Relaxed structures from a DFT study of these cases:
- an O vacancy near the interface of amorphous Al2O3 on amorphous InGaZn4O7
- an O vacancy with added 2 H near the interface of amorphous Al2O3 on amorphous InGaZn4O7

They can include metastable forms and reference structures, such as a clean host or a free molecule. Learned potentials proposed many of the starting structures, and made any amorphous part.

A periodic cell (Al52Ga11H2In11O154Zn44, charge +1, net moment 1 μB), relaxed in r2SCAN:
274
Lattice="11 0 0 0 11 0 0 0 25.5228" pbc="T T T"
O 2.185 0.318 0.032
Al 3.626 1.349 0.069
Zn 3.578 4.393 0.054
Zn 0.558 1.318 0.226
O 5.532 3.899 0.174
O 8.564 7.746 0.175
Al 10.693 4.569 0.362
Zn 2.249 6.973 0.396
Zn 10.52 7.9 0.427
Zn 5.094 8.633 0.398
Ga 6.648 0.498 0.522
O 7.006 9.727 0.594
In 7.564 5.808 0.669
O 3.213 8.839 0.801
Zn 8.622 2.303 1.427
O 2.998 5.595 1.447
O 6.019 7.192 1.439
O 3.964 1.876 1.722
O 10.423 1.552 1.848
O 6.878 1.366 2.129
O 7.763 3.98 2.072
O 0.88 7.602 2.082
In 7.753 8.447 2.133
O 10.858 4.467 2.152
In 5.706 3.193 2.283
Zn 4.467 6.514 2.388
Zn 1.359 5.696 2.586
O 8.71 6.598 2.569
Zn 2.364 8.897 2.641
Zn 10.722 10.893 2.818
O 9.545 9.358 2.975
Ga 3.057 0.95 3.065
O 1.678 10.678 3.06
Zn 0.338 2.772 3.177
O 4.878 4.872 3.33
Zn 10.491 7.672 3.514
In 8.95 4.815 3.642
O 3.804 7.905 3.626
O 6.96 9.576 3.67
O 2.164 2.428 3.82
O 4.416 10.976 3.826
Zn 6.329 0.611 3.851
O 5.474 2.499 4.406
Zn 5.254 8.976 4.442
O 1.955 5.465 4.451
Ga 8.659 10.007 4.624
O 10.203 3.368 4.716
In 3.432 3.846 4.668
O 10.294 0.16 4.81
Zn 5.742 5.765 4.832
O 0.943 8.38 4.83
O 9.959 6.316 5.046
Zn 2.619 7.296 5.078
Zn 1.053 10.331 5.211
O 7.566 5.019 5.272
O 7.676 0.435 5.364
O 6.364 7.393 5.574
Zn 4.333 0.573 5.693
In 0.381 4.831 5.751
Zn 9.437 1.584 5.905
Ga 8.138 6.857 5.917
O 8.924 8.649 5.851
O 4.652 4.672 6.096
O 2.478 0.269 6.178
In 6.459 3.256 6.177
O 5.05 9.774 6.22
In 10.785 7.96 6.578
O 1.84 3.594 6.659
O 3.279 7.733 6.833
Zn 6.654 10.794 6.913
Zn 1.529 1.666 6.997
O 5.431 1.468 7.073
O 8.206 2.485 7.131
Zn 5.367 8.148 7.226
O 0.584 6.176 7.433
O 0.818 9.511 7.437
Zn 2.886 9.626 7.386
O 10.72 1.502 7.582
O 8.722 6.845 7.74
Zn 4.676 5.122 7.974
O 6.241 4.041 8.221
Zn 2.354 6.816 8.22
O 6.764 9.608 8.434
Zn 9.692 2.873 8.523
Ga 1.97 3.846 8.517
O 5.586 6.764 8.531
Zn 4.234 1.209 8.577
Zn 0.059 10.849 8.592
Zn 6.967 2.329 8.766
Zn 7.297 5.619 8.846
O 2.564 2.134 8.889
Zn 10.229 5.717 8.919
O 3.877 10.317 8.947
O 3.111 5.137 9.124
In 8.369 8.486 9.118
O 0.392 4.017 9.415
O 8.784 4.461 9.352
O 9.521 10.133 9.657
O 2.373 7.742 9.857
O 5.662 1.419 9.966
O 8.545 2.023 10.033
Zn 5.703 10.253 10.053
O 10.405 7.148 10.229
O 1.184 10.973 10.215
O 7.516 7.086 10.409
Zn 5.528 7.337 10.357
In 2.849 9.628 10.697
Ga 8.555 0.364 10.798
In 2.128 1.708 10.962
Ga 1.054 7.27 11.011
Ga 8.398 3.647 11.089
Zn 3.443 5.129 11.17
O 4.77 8.86 11.259
Zn 10.801 9.966 11.313
Ga 5.375 2.497 11.415
O 6.586 3.912 11.382
Zn 0.365 4.393 11.367
O 7.151 10.393 11.352
O 3.663 3.207 11.523
Zn 8.952 6.929 11.721
O 9.557 4.922 11.841
O 3.426 0.331 11.896
O 4.916 6.195 11.876
O 1.667 5.776 12.011
O 1.168 8.808 12.02
O 9.796 0.353 12.143
O 0.696 2.653 12.159
O 9.331 8.602 12.668
O 8.426 2.493 12.79
Zn 6.373 5.257 12.799
Zn 4.723 7.866 12.983
Zn 7.72 9.598 13.011
Ga 10.161 1.913 13.09
O 5.555 1.745 13.211
Al 4.073 0.563 13.491
H 4.958 4.724 13.625
O 7.893 6.173 13.626
Zn 10.975 8.623 13.641
Zn 9.578 5.232 13.777
Al 1.884 6.11 13.929
O 2.984 7.517 13.851
Ga 7.161 2.401 14.146
Zn 1.493 2.656 14.136
Zn 4.201 3.309 14.06
O 0.101 6.67 14.127
O 6.325 8.338 14.115
O 2.556 4.437 14.23
H 6.853 3.977 14.331
O 0.175 1.19 14.395
O 3.163 1.702 14.406
O 10.405 3.662 14.386
O 4.207 9.989 14.373
O 7.196 10.679 14.591
O 1.222 9.581 14.846
Al 7.538 7.292 14.975
Al 2.848 8.88 14.953
Al 5.801 9.761 15.264
Al 0.348 10.96 15.561
O 7.861 1.878 15.8
O 9.091 7.727 15.848
O 5.051 3.166 15.919
O 1.663 6.097 15.9
Al 8.121 0.164 15.994
O 4.242 5.588 16.02
Al 10.995 6.779 15.964
O 9.69 10.367 15.96
Al 10.664 3.738 16.095
Al 2.652 4.617 16.106
O 1.405 3.273 16.245
O 6.683 6.393 16.202
Al 5.845 4.797 16.311
O 5.346 0.121 16.563
O 10.082 5.386 16.579
O 3.2 8.35 16.597
O 6.505 8.915 16.698
O 0.895 0.553 17.042
Al 4.912 1.784 17.027
Al 9.698 8.937 17.004
O 7.415 4.188 17.064
O 0.306 8.187 17.083
O 9.823 2.869 17.303
Al 3.55 6.501 17.444
Al 1.629 2.006 17.502
Al 7.957 2.509 17.561
Al 8.637 5.316 17.638
O 7.739 0.051 17.754
Al 6.447 7.449 17.794
Al 1.908 8.621 17.84
O 3.331 1.572 17.853
O 2.981 4.72 17.88
Al 6.099 10.243 18.001
O 6.159 2.345 18.208
O 5.09 6.424 18.396
O 7.822 6.598 18.548
O 2.467 7.191 18.654
O 9.441 9.422 18.689
O 2.24 10.046 18.796
O 1.114 2.909 18.927
O 5.891 8.775 19.036
Al 10.211 3.045 19.149
Al 3.347 0.371 19.204
O 8.765 1.912 19.158
O 9.228 4.582 19.18
O 5.104 0.132 19.334
Al 8.935 0.145 19.273
Al 2.495 4.165 19.471
Al 5.754 3.085 19.738
O 3.947 3.113 20.079
O 6.484 4.679 20.079
O 1.145 5.277 20.083
Al 5.214 5.911 20.104
O 0.739 8.412 20.106
Al 10.007 8.512 20.081
Al 8.196 5.623 20.202
O 10.678 0.246 20.251
Al 2.034 6.948 20.354
Al 1.203 10.147 20.394
O 9.323 7.011 20.489
O 3.581 5.582 20.634
Al 5.015 8.644 20.582
O 7.739 10.774 20.57
O 2.463 0.432 20.758
Al 6.098 0.345 20.898
O 10.568 3.002 20.968
O 3.292 8.341 20.993
O 5.894 2.069 21.163
O 5.861 7.163 21.182
Al 0.592 4.344 21.447
Al 10.757 1.398 21.69
O 9.545 9.195 21.666
O 5.29 9.974 21.676
Al 4.226 2.643 21.848
O 2.221 3.736 22.054
O 8.386 5.552 22.059
O 1.834 6.631 22.153
Al 9.037 7.3 22.219
Al 8.397 10.466 22.246
O 0.964 10.068 22.335
O 9.234 1.111 22.525
Al 3.298 5.334 22.523
Al 2.364 0.311 22.564
O 3.964 1.144 22.764
O 4.727 4.09 22.809
Al 2.97 8.072 22.77
O 1.082 1.599 22.95
O 6.832 0.319 22.998
O 10.803 4.798 22.98
O 7.631 7.959 23.003
Al 5.978 7.226 23.095
O 4.217 6.833 23.159
O 10.448 7.492 23.295
O 7.563 3.373 23.401
Al 8.971 4.567 23.362
Al 10.627 9.316 23.376
Al 5.066 10.563 23.406
O 3.254 9.85 23.504
Al 7.904 1.653 23.559
Al 0.83 6.347 23.679
Al 1.66 3.248 23.794
O 8.968 9.945 23.913
Al 6.049 4.217 24.001
O 2.288 5.081 24.096
O 5.754 8.866 24.111
O 6.543 5.883 24.208
O 1.945 7.86 24.246
Al 7.703 8.89 24.572
O 3.047 2.732 24.765
Al 2.129 9.575 25.034
O 5.051 0.413 25.098
O 0.41 3.148 25.125
O 9.082 4.72 25.142
O 0.306 9.548 25.086
O 8.021 1.47 25.285
O 0.349 6.136 25.441

A periodic cell (Al52Ga11H2In11O154Zn44, charge +2), relaxed in r2SCAN:
274
Lattice="11 0 0 0 11 0 0 0 25.5228" pbc="T T T"
O 2.196 0.319 0.05
Al 3.635 1.352 0.069
Zn 3.588 4.397 0.051
Zn 0.566 1.323 0.211
O 5.544 3.912 0.174
O 8.57 7.75 0.177
Al 10.701 4.576 0.366
Zn 2.268 6.964 0.38
Zn 10.53 7.906 0.414
Zn 5.105 8.638 0.394
Ga 6.657 0.503 0.519
O 7.013 9.731 0.597
In 7.567 5.815 0.661
O 3.223 8.836 0.8
Zn 8.629 2.313 1.415
O 6.03 7.199 1.447
O 3.006 5.597 1.452
O 3.976 1.88 1.725
O 10.431 1.56 1.842
O 6.888 1.369 2.128
O 7.773 3.991 2.069
O 0.887 7.608 2.092
In 7.762 8.455 2.131
O 10.864 4.474 2.16
In 5.721 3.2 2.275
Zn 4.477 6.516 2.385
Zn 1.368 5.705 2.587
O 8.726 6.615 2.588
Zn 2.377 8.89 2.629
Zn 10.713 10.899 2.792
O 9.552 9.362 2.985
Ga 3.064 0.955 3.056
O 1.683 10.677 3.062
Zn 0.338 2.776 3.177
O 4.887 4.875 3.337
Zn 10.492 7.664 3.507
In 8.956 4.821 3.64
O 3.815 7.905 3.635
O 6.971 9.587 3.68
Zn 6.331 0.615 3.849
O 2.164 2.42 3.83
O 4.411 10.98 3.844
O 5.494 2.495 4.396
Zn 5.272 8.963 4.438
O 1.962 5.473 4.461
Ga 8.675 10.008 4.629
O 10.202 3.368 4.725
In 3.434 3.851 4.651
O 10.306 0.167 4.806
Zn 5.742 5.771 4.841
O 0.959 8.39 4.847
O 9.964 6.326 5.061
Zn 2.634 7.305 5.09
Zn 1.09 10.348 5.12
O 7.568 5.025 5.272
O 7.694 0.441 5.374
O 6.358 7.393 5.607
Zn 4.313 0.546 5.709
In 0.385 4.832 5.754
Zn 9.435 1.581 5.905
Ga 8.142 6.857 5.922
O 8.921 8.657 5.872
O 4.651 4.659 6.094
O 2.456 0.234 6.205
In 6.457 3.254 6.159
O 5.076 9.769 6.213
In 10.79 7.968 6.575
O 1.832 3.58 6.667
O 3.3 7.742 6.859
Zn 6.662 10.794 6.911
Zn 1.51 1.658 6.985
O 5.42 1.456 7.072
O 8.191 2.477 7.136
Zn 5.366 8.17 7.257
O 0.589 6.177 7.438
Zn 2.817 9.609 7.434
O 10.701 1.49 7.582
O 0.81 9.444 7.554
O 8.707 6.832 7.749
Zn 4.667 5.108 7.966
O 6.243 4.043 8.211
Zn 2.347 6.809 8.23
O 6.722 9.563 8.423
Zn 9.692 2.871 8.531
Ga 1.964 3.832 8.522
O 5.568 6.751 8.538
Zn 4.217 1.195 8.575
Zn 0.038 10.845 8.606
Zn 6.954 2.324 8.756
Zn 7.296 5.616 8.843
O 2.551 2.117 8.902
Zn 10.228 5.717 8.914
O 3.866 10.3 8.965
O 3.114 5.119 9.128
In 8.366 8.472 9.118
O 8.779 4.46 9.348
O 0.383 4.009 9.414
O 9.487 10.135 9.656
O 2.389 7.709 9.884
O 5.651 1.412 9.954
O 8.524 2.025 10.028
Zn 5.68 10.229 10.055
O 10.388 7.137 10.24
O 1.16 10.962 10.234
O 7.504 7.076 10.405
Zn 5.516 7.294 10.377
In 2.825 9.609 10.715
Ga 8.53 0.368 10.791
In 2.111 1.698 10.972
Ga 1.04 7.257 11.014
Ga 8.379 3.648 11.082
Zn 3.44 5.13 11.175
O 4.767 8.832 11.258
Zn 10.768 9.956 11.328
O 7.124 10.393 11.344
Ga 5.362 2.49 11.402
O 6.567 3.908 11.369
Zn 0.353 4.386 11.365
O 3.656 3.205 11.548
Zn 8.928 6.918 11.732
O 9.544 4.903 11.844
O 3.409 0.314 11.899
O 4.937 6.169 11.919
O 1.662 5.765 12.011
O 1.15 8.8 12.018
O 9.768 0.363 12.137
O 0.684 2.65 12.164
O 9.328 8.618 12.651
O 8.394 2.475 12.796
Zn 6.361 5.178 12.863
Zn 4.74 7.863 13.001
Zn 7.715 9.61 13.007
Ga 10.144 1.919 13.098
O 5.524 1.73 13.2
Al 4.052 0.55 13.494
O 7.894 6.178 13.615
Zn 10.968 8.617 13.646
H 4.921 4.753 13.678
Zn 9.576 5.225 13.779
O 2.99 7.511 13.846
Al 1.878 6.109 13.921
Ga 7.129 2.302 14.143
Zn 1.478 2.644 14.141
Zn 4.187 3.304 14.056
O 0.091 6.664 14.112
O 6.349 8.367 14.11
H 6.809 3.954 14.207
O 2.553 4.428 14.226
O 0.175 1.167 14.377
O 3.157 1.703 14.412
O 10.386 3.638 14.382
O 4.207 9.982 14.379
O 7.187 10.738 14.571
O 1.223 9.57 14.845
Al 7.545 7.296 14.97
Al 2.848 8.867 14.957
Al 5.811 9.783 15.265
Al 0.345 10.949 15.559
O 7.871 1.894 15.799
O 9.104 7.718 15.838
O 5.114 3.151 15.873
O 1.654 6.102 15.879
O 9.682 10.358 15.95
Al 8.125 0.174 15.999
O 4.232 5.556 16.017
Al 10.984 6.782 15.955
Al 10.648 3.726 16.093
Al 2.623 4.62 16.107
O 1.392 3.269 16.237
O 6.654 6.411 16.179
Al 5.848 4.805 16.337
O 5.356 0.128 16.559
O 10.086 5.378 16.567
O 3.202 8.332 16.598
O 6.552 8.94 16.688
O 0.889 0.555 17.034
Al 4.919 1.793 17.02
Al 9.695 8.934 17.006
O 7.428 4.202 17.052
O 0.305 8.185 17.081
O 9.819 2.864 17.311
Al 3.552 6.506 17.441
Al 1.627 2.004 17.502
Al 7.958 2.514 17.57
Al 8.655 5.319 17.644
O 7.744 0.086 17.757
O 3.336 1.581 17.838
Al 6.451 7.46 17.781
O 2.971 4.722 17.871
Al 1.906 8.62 17.851
Al 6.11 10.259 18.005
O 6.156 2.372 18.199
O 5.103 6.406 18.373
O 7.83 6.609 18.527
O 2.475 7.189 18.655
O 9.436 9.434 18.684
O 2.254 10.055 18.787
O 1.117 2.914 18.922
O 5.868 8.777 19.012
Al 3.359 0.383 19.2
O 8.758 1.93 19.177
Al 10.214 3.051 19.159
O 9.238 4.592 19.183
O 5.117 0.149 19.331
Al 8.943 0.161 19.28
Al 2.499 4.169 19.474
Al 5.759 3.095 19.742
O 3.951 3.118 20.075
O 6.494 4.69 20.075
O 1.15 5.28 20.084
Al 5.22 5.918 20.096
O 0.742 8.422 20.085
Al 10.009 8.525 20.076
O 10.683 0.256 20.245
Al 8.201 5.632 20.204
Al 2.038 6.951 20.355
Al 1.211 10.156 20.387
O 9.317 7.026 20.482
O 3.587 5.588 20.628
Al 5.011 8.654 20.575
O 7.743 10.773 20.568
O 2.469 0.442 20.751
Al 6.107 0.355 20.907
O 10.579 3.007 20.972
O 3.289 8.349 20.989
O 5.9 2.08 21.165
O 5.866 7.176 21.169
Al 0.601 4.35 21.451
Al 10.764 1.402 21.693
O 9.557 9.204 21.665
O 5.29 9.98 21.67
Al 4.228 2.651 21.848
O 2.232 3.741 22.056
O 8.399 5.559 22.058
O 1.839 6.636 22.152
Al 9.044 7.308 22.216
Al 8.402 10.468 22.245
O 0.972 10.074 22.326
O 9.239 1.114 22.522
Al 3.308 5.342 22.522
Al 2.371 0.317 22.558
O 3.97 1.15 22.762
O 4.734 4.099 22.808
Al 2.974 8.081 22.766
O 6.835 0.327 22.989
O 1.089 1.602 22.955
O 10.813 4.804 22.984
O 7.637 7.969 22.997
Al 5.984 7.237 23.087
O 4.223 6.844 23.151
O 10.454 7.499 23.296
O 7.572 3.382 23.401
Al 8.981 4.573 23.362
Al 10.634 9.325 23.371
Al 5.071 10.569 23.403
O 3.258 9.857 23.505
Al 7.909 1.66 23.552
Al 0.835 6.353 23.678
Al 1.669 3.254 23.796
O 8.974 9.951 23.913
Al 6.058 4.226 23.996
O 2.3 5.09 24.098
O 5.762 8.874 24.109
O 6.549 5.894 24.204
O 1.951 7.867 24.245
Al 7.71 8.894 24.57
O 3.055 2.736 24.768
Al 2.138 9.579 25.035
O 5.059 0.418 25.097
O 0.42 3.156 25.129
O 9.091 4.727 25.145
O 0.314 9.558 25.083
O 8.026 1.476 25.28
O 0.36 6.143 25.445

A periodic cell (Al52Ga11H2In11O154Zn44, charge +2), relaxed in r2SCAN:
274
Lattice="11 0 0 0 11 0 0 0 25.5228" pbc="T T T"
O 2.198 0.308 0.01
Al 3.643 1.328 0.059
Zn 3.532 4.335 0.076
Zn 0.57 1.306 0.22
O 5.505 3.892 0.21
O 8.584 7.726 0.187
Al 10.703 4.537 0.358
Zn 10.533 7.888 0.441
Zn 5.115 8.639 0.416
Ga 6.674 0.485 0.538
Zn 2.251 6.989 0.455
O 7.039 9.717 0.588
In 7.589 5.809 0.715
O 3.236 8.842 0.822
Zn 8.623 2.319 1.427
O 2.987 5.566 1.449
O 6.03 7.187 1.45
O 3.936 1.892 1.712
O 10.426 1.558 1.831
O 6.879 1.37 2.134
O 7.755 3.984 2.092
O 0.895 7.6 2.095
In 7.76 8.449 2.134
O 10.854 4.445 2.153
In 5.703 3.189 2.282
Zn 4.459 6.513 2.369
Zn 1.339 5.679 2.58
O 8.713 6.603 2.592
Zn 2.376 8.913 2.646
Zn 10.715 10.891 2.771
O 9.55 9.363 2.948
O 1.67 10.687 3.049
Ga 3.049 0.962 3.061
Zn 0.319 2.758 3.182
O 4.869 4.875 3.312
Zn 10.482 7.677 3.508
O 3.809 7.908 3.615
O 6.959 9.611 3.64
In 8.934 4.814 3.657
O 2.144 2.424 3.834
O 4.394 10.985 3.834
Zn 6.305 0.628 3.858
O 5.461 2.512 4.389
O 1.945 5.475 4.446
Zn 5.269 8.977 4.419
In 3.424 3.854 4.627
Ga 8.653 10.043 4.582
O 10.18 3.365 4.721
O 10.286 0.189 4.771
Zn 5.727 5.77 4.802
O 0.923 8.401 4.829
O 9.944 6.326 5.048
Zn 2.598 7.316 5.046
Zn 1.04 10.357 5.154
O 7.679 0.465 5.348
O 7.548 5.034 5.282
O 6.33 7.401 5.53
Zn 4.309 0.526 5.718
In 0.36 4.852 5.727
O 8.898 8.664 5.781
Zn 9.414 1.607 5.87
Ga 8.103 6.898 5.894
O 4.622 4.683 6.067
O 2.439 0.267 6.186
In 6.431 3.273 6.152
O 5.13 9.793 6.195
In 10.734 7.993 6.554
O 1.778 3.606 6.661
O 3.241 7.807 6.794
Zn 6.699 10.793 6.914
Zn 1.485 1.682 6.955
O 5.417 1.482 7.062
O 8.173 2.483 7.127
Zn 5.304 8.162 7.175
O 0.552 6.205 7.418
Zn 2.739 9.64 7.437
O 0.711 9.544 7.461
O 10.689 1.526 7.576
O 8.67 6.921 7.724
Zn 4.642 5.126 7.934
O 6.208 4.058 8.21
Zn 2.326 6.861 8.16
Zn 4.177 1.243 8.532
Zn 9.656 2.892 8.482
Ga 1.88 3.888 8.499
O 5.529 6.796 8.485
O 6.83 9.667 8.476
Zn 10.974 10.882 8.616
Zn 6.909 2.298 8.686
Zn 7.236 5.706 8.734
Zn 10.195 5.78 8.846
O 2.549 2.217 8.919
O 3.796 10.375 8.909
O 3.047 5.195 9.044
O 8.748 4.538 9.201
In 8.389 8.5 9.238
O 0.335 4.06 9.454
O 2.206 7.918 9.72
O 9.503 10.203 9.774
O 5.64 1.405 9.911
Zn 5.688 10.277 10.012
O 8.494 2.105 10.079
O 1.098 0.081 10.234
O 10.197 7.204 10.191
Zn 5.473 7.39 10.31
O 7.441 7.077 10.459
In 2.786 9.726 10.678
Ga 8.471 0.42 10.809
Ga 0.871 7.45 10.838
In 2.038 1.821 10.947
Ga 8.31 3.826 10.865
Zn 3.412 5.213 10.989
O 4.703 8.956 11.179
O 6.553 3.942 11.333
Ga 5.432 2.465 11.369
Zn 0.261 4.449 11.42
O 7.112 10.403 11.381
O 3.718 3.296 11.532
Zn 10.802 10.233 11.478
O 1.569 5.932 11.787
O 4.779 6.273 11.81
O 3.248 0.422 11.915
O 9.424 4.893 11.881
Zn 8.828 6.903 11.86
O 1.047 8.866 11.995
O 0.598 2.7 12.206
O 9.595 0.489 12.273
Zn 6.189 5.321 12.698
Zn 4.779 8.007 12.889
O 9.244 8.521 12.858
O 5.578 1.584 13.046
Zn 7.687 9.636 13.038
Ga 9.978 2.017 13.269
O 8.226 2.714 13.329
Al 4.032 0.701 13.437
Zn 4.136 3.572 13.536
Al 1.976 6.334 13.513
O 7.71 6.092 13.695
Zn 10.93 8.602 13.719
Zn 8.917 4.636 13.822
O 3.076 7.676 13.781
H 5.426 4.506 13.947
O 2.549 4.724 14.014
Zn 1.449 2.566 14.075
O 6.32 8.436 14.102
O 3.245 2.007 14.302
O 4.202 10.16 14.32
Ga 6.96 1.86 14.417
O 10.473 3.772 14.413
O 0.511 6.817 14.373
O 0.084 1.238 14.465
O 1.202 9.714 14.728
O 7.147 10.829 14.674
Al 2.829 9.062 14.867
Al 7.393 7.277 15.043
Al 5.711 9.799 15.296
O 5.734 2.784 15.604
Al 0.339 10.981 15.603
Al 2.714 4.551 15.742
O 8.145 1.744 15.975
O 9.738 10.247 16.004
Al 10.78 3.827 16.11
O 6.37 6.327 16.128
Al 0.51 6.705 16.132
O 8.826 7.65 16.059
Al 8.182 0.039 16.157
O 1.527 3.33 16.221
Al 6.054 4.56 16.178
O 4.303 4.766 16.399
O 2.116 6.044 16.401
O 3.218 8.692 16.495
O 5.363 0.095 16.615
O 10.368 5.48 16.685
O 6.357 8.836 16.673
O 7.737 4.263 16.806
O 1.022 0.618 17.008
Al 5.098 1.777 16.995
Al 9.742 8.792 17.03
O 0.427 8.191 17.087
O 10.046 2.938 17.349
Al 1.702 2.073 17.549
Al 8.189 2.62 17.521
Al 8.812 5.449 17.607
Al 3.45 6.066 17.685
O 3.471 1.704 17.835
Al 6.319 7.347 17.76
Al 2.092 8.682 17.816
O 7.724 10.815 17.852
Al 6.062 10.135 18.022
H 3.651 3.8 18.109
O 6.261 2.54 18.155
O 3.019 4.462 18.402
O 5.04 6.291 18.47
O 7.757 6.547 18.516
O 2.56 7.213 18.685
O 9.572 9.379 18.702
O 2.321 10.093 18.834
O 5.796 8.689 19.038
O 8.859 1.84 19.057
O 1.17 2.787 19.082
O 9.222 4.556 19.146
Al 3.421 0.451 19.233
Al 10.292 3.023 19.179
Al 8.981 0.071 19.269
O 5.188 0.177 19.337
Al 5.87 3.031 19.789
Al 2.484 3.997 20.044
O 6.52 4.639 20.146
O 1.096 5.324 20.116
Al 10.075 8.49 20.11
Al 8.188 5.605 20.181
Al 5.227 5.842 20.182
O 0.8 8.417 20.154
O 10.729 0.243 20.287
O 4.067 2.947 20.268
Al 2.008 6.978 20.381
Al 1.264 10.164 20.412
O 9.338 6.992 20.463
Al 5.011 8.579 20.615
O 7.824 10.715 20.597
O 2.538 0.43 20.797
O 3.616 5.481 20.756
Al 6.188 0.259 20.899
O 10.492 3.039 21.008
O 3.311 8.291 21.042
O 6.128 2.002 21.2
O 5.874 7.115 21.222
Al 0.406 4.47 21.472
Al 10.78 1.418 21.696
O 9.601 9.16 21.689
O 5.337 9.923 21.675
O 2.075 3.798 21.933
Al 4.536 2.51 21.96
O 8.399 5.543 22.042
O 1.846 6.625 22.19
Al 9.062 7.29 22.214
Al 8.464 10.439 22.277
O 1.022 10.05 22.37
Al 2.42 0.286 22.586
O 9.273 1.097 22.552
Al 3.306 5.318 22.576
O 4.075 1.06 22.803
Al 2.993 8.037 22.813
O 1.137 1.595 22.922
O 4.744 4.026 22.872
O 6.883 0.258 23.034
O 10.735 4.836 23.047
O 7.659 7.946 23.009
Al 6.01 7.197 23.125
O 4.242 6.79 23.219
O 10.466 7.477 23.313
O 7.548 3.352 23.433
Al 8.906 4.594 23.409
Al 10.677 9.294 23.394
Al 5.118 10.502 23.428
O 3.298 9.807 23.528
Al 7.93 1.63 23.571
Al 1.661 3.214 23.749
Al 0.836 6.337 23.716
O 9.023 9.919 23.935
Al 6.058 4.202 24.07
O 2.273 5.009 24.074
O 5.783 8.827 24.128
O 6.61 5.851 24.222
O 1.968 7.828 24.287
Al 7.742 8.874 24.579
O 3.067 2.691 24.707
Al 2.155 9.559 25.047
O 5.072 0.374 25.129
O 0.427 3.126 25.102
O 0.337 9.524 25.111
O 9.073 4.688 25.188
O 8.041 1.46 25.298
O 0.365 6.112 25.47
